Relaxed structures from a DFT study of F at the coincidence interface of Cu(111) with N-terminated TiN(111)

They can include metastable forms and reference structures, such as a clean host or a free molecule. Learned potentials proposed many of the starting structures, and made any amorphous part.

A slab (Cu84FN36Ti27), relaxed in r2SCAN with the first 30 atoms held:
148
Lattice="7.5849 4.3791 0 -7.5849 4.3791 0 0 0 34.14" pbc="T T F"
Ti -0.851 1.46 12.562
Ti -3.37 2.925 12.562
Ti 1.687 2.925 12.562
Ti -5.908 4.39 12.562
Ti -0.851 4.39 12.562
Ti 4.206 4.39 12.562
Ti -3.38 5.839 12.562
Ti 1.677 5.839 12.562
Ti -0.842 7.304 12.562
N -5.062 2.925 13.506
N -0.005 2.925 13.506
N 5.052 2.925 13.506
N -0.005 0.006 13.638
N -2.534 1.465 13.649
N 2.523 1.465 13.649
N -2.534 4.385 13.638
N 2.523 4.385 13.638
N -0.005 5.844 13.649
Cu -1.256 0.756 15.253
Cu -2.558 2.927 15.253
Cu 2.499 2.927 15.253
Cu -6.316 5.093 15.253
Cu -3.784 5.134 15.253
Cu -1.259 5.093 15.253
Cu 1.273 5.135 15.253
Cu 3.798 5.093 15.253
Cu -0.029 7.306 15.253
Cu -5.062 2.925 15.401
Cu -0.005 2.925 15.401
Cu 5.052 2.925 15.401
N -0.006 0.006 6.5
N -2.534 1.466 6.5
N 2.522 1.466 6.5
N -5.062 2.925 6.501
N -0.006 2.926 6.501
N 5.051 2.925 6.501
N -2.534 4.385 6.501
N 2.523 4.385 6.501
N -0.006 5.845 6.5
Ti 0.837 1.466 7.308
Ti -1.691 2.925 7.308
Ti 3.365 2.925 7.308
Ti -4.22 4.385 7.308
Ti 0.837 4.385 7.308
Ti 5.894 4.385 7.308
Ti -1.691 5.845 7.308
Ti 3.365 5.845 7.308
Ti 0.837 7.305 7.308
N -0.849 1.465 8.845
N -3.376 2.925 8.845
N 1.681 2.925 8.845
N -5.905 4.385 8.845
N -0.849 4.385 8.845
N 4.208 4.385 8.845
N -3.377 5.844 8.845
N 1.68 5.844 8.845
N -0.848 7.304 8.845
Ti -0.005 0.005 9.991
Ti -2.533 1.465 9.991
Ti 2.523 1.465 9.991
Ti -5.061 2.924 9.992
Ti -0.005 2.924 9.992
Ti 5.051 2.924 9.992
Ti -2.533 4.384 9.991
Ti 2.524 4.384 9.991
Ti -0.005 5.844 9.991
N 0.838 1.465 11.236
N -1.69 2.924 11.236
N 3.366 2.924 11.236
N -4.219 4.384 11.236
N 0.837 4.384 11.236
N 5.894 4.384 11.236
N -1.69 5.844 11.236
N 3.366 5.844 11.236
N 0.838 7.304 11.236
Cu -0.004 0.006 17.31
Cu -2.532 4.385 17.306
Cu 2.525 4.385 17.305
Cu -1.281 2.196 17.353
Cu 1.267 2.184 17.353
Cu 3.777 2.197 17.354
Cu -5.053 4.397 17.353
Cu 0.004 4.396 17.353
Cu 5.06 4.397 17.353
Cu -1.262 6.564 17.353
Cu 1.247 6.575 17.353
Cu 3.794 6.564 17.353
Cu -2.531 1.467 19.423
Cu -0.003 1.463 19.409
Cu 2.526 1.467 19.422
Cu -6.325 3.659 19.409
Cu -3.789 3.658 19.407
Cu -1.27 3.659 19.407
Cu 1.268 3.658 19.406
Cu 3.787 3.66 19.406
Cu 6.322 3.657 19.409
Cu -2.531 5.841 19.407
Cu -0.002 5.846 19.423
Cu 2.525 5.841 19.407
Cu -1.261 0.738 21.478
Cu 1.264 0.738 21.479
Cu -5.052 2.926 21.473
Cu -2.526 2.929 21.478
Cu 0.002 2.933 21.473
Cu 2.529 2.929 21.478
Cu 5.054 2.926 21.473
Cu -3.791 5.117 21.478
Cu -1.264 5.118 21.479
Cu 1.267 5.118 21.479
Cu 3.793 5.117 21.479
Cu 0.001 7.309 21.478
Cu 0.003 0.01 23.548
Cu -3.781 2.194 23.548
Cu -1.257 2.197 23.54
Cu 1.262 2.197 23.54
Cu 3.787 2.194 23.548
Cu -5.058 4.386 23.54
Cu -2.526 4.389 23.538
Cu 0.002 4.399 23.548
Cu 2.531 4.388 23.538
Cu 5.063 4.386 23.54
Cu -1.262 6.583 23.54
Cu 1.267 6.583 23.54
Cu -2.506 1.461 25.621
Cu 0.004 1.462 25.624
Cu 2.516 1.461 25.618
Cu -6.323 3.664 25.624
Cu -3.789 3.661 25.585
Cu -1.261 3.659 25.585
Cu 1.268 3.659 25.585
Cu 3.797 3.661 25.584
Cu 6.333 3.665 25.624
Cu -2.523 5.85 25.584
Cu 2.531 5.849 25.585
Cu 0.005 5.87 25.62
Cu -5.02 2.91 27.614
Cu -2.527 2.945 27.633
Cu 2.533 2.945 27.629
Cu 5.026 2.911 27.61
Cu 0.002 2.969 27.614
Cu -3.776 5.113 27.63
Cu -1.273 5.11 27.632
Cu 1.278 5.111 27.633
Cu 3.781 5.114 27.632
Cu -1.323 0.777 27.689
Cu 1.329 0.776 27.684
Cu 0.003 7.238 27.689
F 0.001 0.01 29.057

A slab (Cu83FN36Ti27), relaxed in r2SCAN with the first 30 atoms held:
147
Lattice="7.5849 4.3791 0 -7.5849 4.3791 0 0 0 34.14" pbc="T T F"
Ti -0.851 1.46 12.562
Ti -3.37 2.925 12.562
Ti 1.687 2.925 12.562
Ti -5.908 4.39 12.562
Ti -0.851 4.39 12.562
Ti 4.206 4.39 12.562
Ti -3.38 5.839 12.562
Ti 1.677 5.839 12.562
Ti -0.842 7.304 12.562
N -5.062 2.925 13.506
N -0.005 2.925 13.506
N 5.052 2.925 13.506
N -0.005 0.006 13.638
N -2.534 1.465 13.649
N 2.523 1.465 13.649
N -2.534 4.385 13.638
N 2.523 4.385 13.638
N -0.005 5.844 13.649
Cu -1.256 0.756 15.253
Cu -2.558 2.927 15.253
Cu 2.499 2.927 15.253
Cu -6.316 5.093 15.253
Cu -3.784 5.134 15.253
Cu -1.259 5.093 15.253
Cu 1.273 5.135 15.253
Cu 3.798 5.093 15.253
Cu -0.029 7.306 15.253
Cu -5.062 2.925 15.401
Cu -0.005 2.925 15.401
Cu 5.052 2.925 15.401
N -0.005 0.006 6.501
N -2.534 1.466 6.501
N 2.523 1.466 6.501
N -5.062 2.925 6.501
N -0.005 2.926 6.501
N 5.051 2.925 6.501
N -2.534 4.385 6.501
N 2.523 4.385 6.501
N -0.006 5.845 6.501
Ti 0.837 1.466 7.309
Ti -1.691 2.926 7.309
Ti 3.366 2.925 7.309
Ti -4.219 4.385 7.309
Ti 0.837 4.385 7.309
Ti 5.894 4.385 7.309
Ti -1.691 5.845 7.309
Ti 3.365 5.845 7.309
Ti 0.837 7.305 7.309
N -0.849 1.465 8.846
N -3.376 2.925 8.845
N 1.681 2.925 8.846
N -5.905 4.386 8.846
N -0.848 4.386 8.845
N 4.208 4.386 8.846
N -3.377 5.844 8.846
N 1.68 5.844 8.846
N -0.847 7.305 8.846
Ti -0.005 0.006 9.991
Ti -2.533 1.465 9.992
Ti 2.523 1.465 9.992
Ti -5.062 2.925 9.993
Ti -0.005 2.925 9.993
Ti 5.051 2.925 9.993
Ti -2.533 4.385 9.991
Ti 2.523 4.385 9.991
Ti -0.005 5.844 9.992
N 0.838 1.465 11.236
N -1.69 2.925 11.236
N 3.366 2.925 11.236
N -4.219 4.384 11.236
N 0.838 4.385 11.236
N 5.894 4.385 11.236
N -1.691 5.845 11.236
N 3.366 5.844 11.236
N 0.838 7.304 11.236
Cu -0.005 0.005 17.308
Cu -2.533 4.385 17.306
Cu 2.523 4.384 17.308
Cu -1.282 2.196 17.354
Cu 1.265 2.185 17.356
Cu 3.774 2.196 17.354
Cu -5.055 4.395 17.353
Cu 0.001 4.395 17.353
Cu 5.058 4.395 17.354
Cu -1.264 6.563 17.352
Cu 1.247 6.575 17.352
Cu 3.792 6.563 17.352
Cu -2.535 1.466 19.421
Cu -0.007 1.461 19.408
Cu 2.524 1.465 19.426
Cu -6.329 3.659 19.41
Cu -3.792 3.658 19.406
Cu -1.272 3.658 19.41
Cu 1.264 3.658 19.411
Cu 3.784 3.658 19.411
Cu 6.32 3.656 19.406
Cu -2.535 5.84 19.407
Cu -0.004 5.845 19.421
Cu 2.522 5.84 19.407
Cu -1.269 0.735 21.475
Cu 1.259 0.739 21.482
Cu -5.058 2.928 21.467
Cu -2.53 2.926 21.477
Cu -0.001 2.925 21.473
Cu 2.524 2.927 21.482
Cu 5.053 2.925 21.471
Cu -3.791 5.113 21.484
Cu -1.267 5.117 21.476
Cu 1.262 5.121 21.484
Cu 3.786 5.116 21.48
Cu -0.004 7.309 21.477
Cu -0.004 0.013 23.543
Cu -3.797 2.2 23.538
Cu -1.262 2.195 23.541
Cu 3.787 2.196 23.542
Cu -5.06 4.392 23.538
Cu -2.517 4.381 23.55
Cu 0.002 4.384 23.538
Cu 2.522 4.385 23.544
Cu 5.048 4.383 23.537
Cu -1.266 6.575 23.538
Cu 1.264 6.593 23.549
Cu 1.263 2.2 23.556
Cu -2.531 1.466 25.577
Cu 0.013 1.477 25.624
Cu 2.526 1.487 25.633
Cu -1.239 3.643 25.627
Cu 1.278 3.649 25.634
Cu 3.763 3.642 25.62
Cu -6.322 3.69 25.628
Cu -3.799 3.659 25.579
Cu 6.316 3.659 25.578
Cu -0.003 5.844 25.579
Cu 2.523 5.835 25.585
Cu -2.544 5.851 25.585
Cu -2.544 2.917 27.63
Cu -3.762 5.081 27.598
Cu -1.275 5.128 27.628
Cu 3.782 5.132 27.593
Cu 6.27 5.09 27.599
Cu 1.246 5.165 27.598
Cu -2.523 7.294 27.593
Cu -0.019 7.302 27.63
Cu 2.531 7.295 27.629
Cu -0.041 2.975 27.69
Cu -6.303 5.061 27.692
F 1.09 2.101 28.995

A slab (Cu84FN36Ti27), relaxed in r2SCAN with the first 30 atoms held:
148
Lattice="7.5849 4.3791 0 -7.5849 4.3791 0 0 0 34.14" pbc="T T F"
Ti -0.851 1.46 12.562
Ti -3.37 2.925 12.562
Ti 1.687 2.925 12.562
Ti -5.908 4.39 12.562
Ti -0.851 4.39 12.562
Ti 4.206 4.39 12.562
Ti -3.38 5.839 12.562
Ti 1.677 5.839 12.562
Ti -0.842 7.304 12.562
N -5.062 2.925 13.506
N -0.005 2.925 13.506
N 5.052 2.925 13.506
N -0.005 0.006 13.638
N -2.534 1.465 13.649
N 2.523 1.465 13.649
N -2.534 4.385 13.638
N 2.523 4.385 13.638
N -0.005 5.844 13.649
Cu -1.256 0.756 15.253
Cu -2.558 2.927 15.253
Cu 2.499 2.927 15.253
Cu -6.316 5.093 15.253
Cu -3.784 5.134 15.253
Cu -1.259 5.093 15.253
Cu 1.273 5.135 15.253
Cu 3.798 5.093 15.253
Cu -0.029 7.306 15.253
Cu -5.062 2.925 15.401
Cu -0.005 2.925 15.401
Cu 5.052 2.925 15.401
N -0.005 0.006 6.501
N -2.534 1.466 6.501
N 2.523 1.466 6.501
N -5.062 2.926 6.501
N -0.005 2.926 6.501
N 5.051 2.926 6.501
N -2.534 4.385 6.501
N 2.523 4.385 6.501
N -0.005 5.845 6.501
Ti 0.837 1.466 7.309
Ti -1.691 2.926 7.309
Ti 3.366 2.926 7.309
Ti -4.219 4.385 7.309
Ti 0.837 4.385 7.309
Ti 5.894 4.385 7.309
Ti -1.691 5.845 7.309
Ti 3.365 5.845 7.309
Ti 0.837 7.305 7.309
N -0.849 1.465 8.846
N -3.376 2.925 8.846
N 1.681 2.925 8.846
N -5.905 4.386 8.846
N -0.848 4.386 8.846
N 4.208 4.386 8.846
N -3.377 5.844 8.846
N 1.68 5.844 8.846
N -0.847 7.304 8.846
Ti -0.005 0.005 9.991
Ti -2.533 1.465 9.992
Ti 2.523 1.465 9.992
Ti -5.061 2.924 9.993
Ti -0.005 2.925 9.993
Ti 5.052 2.924 9.993
Ti -2.533 4.384 9.992
Ti 2.523 4.384 9.992
Ti -0.005 5.844 9.992
N 0.838 1.465 11.236
N -1.69 2.925 11.236
N 3.366 2.924 11.236
N -4.219 4.384 11.236
N 0.837 4.384 11.236
N 5.894 4.384 11.236
N -1.69 5.844 11.236
N 3.366 5.844 11.236
N 0.838 7.304 11.236
Cu -0.006 0.005 17.307
Cu -2.534 4.385 17.307
Cu 2.523 4.384 17.309
Cu -1.283 2.195 17.353
Cu 1.264 2.183 17.355
Cu 3.774 2.195 17.353
Cu -5.056 4.395 17.353
Cu 0.001 4.395 17.354
Cu 5.058 4.396 17.353
Cu -1.265 6.563 17.353
Cu 1.245 6.575 17.353
Cu 3.793 6.563 17.353
Cu -2.536 1.465 19.422
Cu -0.009 1.46 19.408
Cu 2.522 1.465 19.423
Cu -6.33 3.658 19.408
Cu -3.794 3.656 19.406
Cu -1.275 3.657 19.408
Cu 1.262 3.656 19.408
Cu 3.783 3.657 19.408
Cu 6.319 3.656 19.406
Cu -2.536 5.839 19.408
Cu -0.007 5.845 19.423
Cu 2.52 5.84 19.409
Cu -1.271 0.734 21.479
Cu 1.258 0.737 21.479
Cu -5.062 2.928 21.471
Cu -2.536 2.924 21.479
Cu -0.005 2.926 21.471
Cu 2.523 2.926 21.48
Cu 5.054 2.924 21.471
Cu -3.794 5.113 21.479
Cu -1.269 5.113 21.479
Cu 1.26 5.115 21.48
Cu 3.785 5.114 21.479
Cu -0.005 7.309 21.479
Cu -0.007 0.014 23.543
Cu -1.27 2.195 23.539
Cu 1.258 2.199 23.546
Cu 3.789 2.196 23.54
Cu -5.061 4.393 23.541
Cu -2.527 4.38 23.543
Cu -0.002 4.383 23.546
Cu 2.519 4.383 23.548
Cu 5.045 4.38 23.542
Cu -1.263 6.571 23.541
Cu 1.259 6.576 23.54
Cu 3.779 6.572 23.542
Cu -2.537 1.464 25.581
Cu -0.004 1.481 25.616
Cu 2.524 1.481 25.615
Cu -1.256 3.649 25.616
Cu 3.775 3.649 25.616
Cu -6.326 3.661 25.583
Cu -3.797 3.656 25.583
Cu 1.26 3.656 25.632
Cu 6.316 3.656 25.583
Cu -2.529 5.842 25.583
Cu 0.008 5.839 25.615
Cu 2.512 5.838 25.616
Cu -5.057 2.935 27.629
Cu -2.547 2.925 27.627
Cu 5.062 2.925 27.629
Cu -6.327 5.081 27.618
Cu -3.794 5.104 27.63
Cu -1.3 5.132 27.618
Cu 3.815 5.131 27.616
Cu 6.308 5.104 27.627
Cu -0.013 7.314 27.63
Cu -0.053 2.898 27.691
Cu 2.569 2.897 27.693
Cu 1.257 5.17 27.693
F 1.256 3.654 29.098

A slab (Cu84FN36Ti27), relaxed in r2SCAN with the first 30 atoms held:
148
Lattice="7.5849 4.3791 0 -7.5849 4.3791 0 0 0 34.14" pbc="T T F"
Ti -0.851 1.46 12.562
Ti -3.37 2.925 12.562
Ti 1.687 2.925 12.562
Ti -5.908 4.39 12.562
Ti -0.851 4.39 12.562
Ti 4.206 4.39 12.562
Ti -3.38 5.839 12.562
Ti 1.677 5.839 12.562
Ti -0.842 7.304 12.562
N -5.062 2.925 13.506
N -0.005 2.925 13.506
N 5.052 2.925 13.506
N -0.005 0.006 13.638
N -2.534 1.465 13.649
N 2.523 1.465 13.649
N -2.534 4.385 13.638
N 2.523 4.385 13.638
N -0.005 5.844 13.649
Cu -1.256 0.756 15.253
Cu -2.558 2.927 15.253
Cu 2.499 2.927 15.253
Cu -6.316 5.093 15.253
Cu -3.784 5.134 15.253
Cu -1.259 5.093 15.253
Cu 1.273 5.135 15.253
Cu 3.798 5.093 15.253
Cu -0.029 7.306 15.253
Cu -5.062 2.925 15.401
Cu -0.005 2.925 15.401
Cu 5.052 2.925 15.401
F -4.22 4.385 3.814
Ti -4.219 4.385 5.578
N 2.51 1.488 6.369
N -2.508 4.385 6.369
N 2.51 7.283 6.369
N -0.013 2.913 6.536
N 5.056 2.934 6.518
N 2.538 4.386 6.537
N 7.57 4.385 6.518
N 5.056 5.837 6.518
N -0.013 5.858 6.537
Ti 0.885 1.444 7.289
Ti 3.361 2.873 7.29
Ti -1.734 2.956 7.289
Ti 0.837 4.385 7.329
Ti -1.735 5.815 7.29
Ti 3.361 5.898 7.29
Ti 0.885 7.327 7.29
Ti 5.894 4.385 7.355
N 1.69 2.909 8.827
N -0.866 4.385 8.828
N 1.689 5.86 8.828
N -0.851 1.459 8.87
N -3.352 2.883 8.9
N -5.953 4.385 8.9
N 4.215 4.385 8.87
N -3.353 5.885 8.9
N -0.851 7.31 8.87
Ti -5.05 2.944 9.936
Ti -2.557 4.384 9.934
Ti -5.049 5.822 9.934
Ti -0.005 0.005 10.001
Ti -2.532 1.464 10.002
Ti -0.009 2.916 9.994
Ti 5.052 2.924 10.002
Ti 2.534 4.383 9.994
Ti -0.01 5.852 9.994
N 0.841 1.47 11.238
N -1.687 2.93 11.237
N 3.36 2.925 11.238
N -4.219 4.384 11.223
N 0.838 4.384 11.226
N -1.687 5.839 11.238
N 3.36 5.843 11.238
N 0.84 7.298 11.237
N 5.895 4.385 11.26
Cu -0.014 0.008 17.308
Cu -2.542 4.387 17.308
Cu 2.514 4.387 17.308
Cu -1.291 2.198 17.353
Cu 1.255 2.187 17.355
Cu 3.766 2.198 17.353
Cu -5.064 4.398 17.353
Cu -0.007 4.397 17.353
Cu 5.049 4.398 17.354
Cu -1.273 6.566 17.355
Cu 1.238 6.577 17.353
Cu 3.784 6.566 17.355
Cu -0.024 1.463 19.409
Cu 2.505 1.467 19.423
Cu -3.81 3.659 19.408
Cu -1.29 3.66 19.408
Cu 1.246 3.658 19.408
Cu 3.766 3.66 19.408
Cu 6.303 3.659 19.409
Cu -2.553 5.842 19.408
Cu -0.023 5.847 19.422
Cu 2.504 5.842 19.408
Cu 5.034 5.847 19.423
Cu 1.238 8.039 19.408
Cu 1.235 0.737 21.48
Cu -2.556 2.928 21.48
Cu -0.028 2.927 21.472
Cu 2.5 2.928 21.48
Cu 5.029 2.928 21.471
Cu -3.82 5.116 21.48
Cu -1.293 5.117 21.48
Cu 1.237 5.116 21.479
Cu 3.763 5.116 21.48
Cu 6.293 5.117 21.481
Cu -0.028 7.307 21.479
Cu 2.501 7.306 21.471
Cu -1.298 2.198 23.544
Cu 1.229 2.197 23.543
Cu 3.759 2.198 23.543
Cu -5.091 4.386 23.543
Cu -2.563 4.387 23.544
Cu -0.034 4.386 23.542
Cu 2.493 4.386 23.543
Cu 5.022 4.386 23.544
Cu 7.55 4.386 23.544
Cu -1.299 6.577 23.542
Cu 1.231 6.577 23.541
Cu 3.758 6.577 23.543
Cu -0.036 1.468 25.603
Cu 2.493 1.469 25.602
Cu -3.828 3.659 25.603
Cu -1.3 3.659 25.603
Cu 1.228 3.658 25.602
Cu 3.756 3.659 25.603
Cu 6.285 3.659 25.603
Cu -2.564 5.848 25.602
Cu -0.036 5.848 25.601
Cu 2.493 5.848 25.602
Cu 5.021 5.848 25.603
Cu 1.229 8.037 25.602
Cu 1.225 0.738 27.643
Cu -2.567 2.928 27.644
Cu -0.039 2.928 27.644
Cu 2.489 2.927 27.643
Cu 5.018 2.928 27.644
Cu -3.831 5.117 27.643
Cu -1.303 5.118 27.643
Cu 1.225 5.117 27.642
Cu 3.753 5.117 27.643
Cu 6.282 5.117 27.644
Cu -0.039 7.307 27.643
Cu 2.49 7.307 27.643
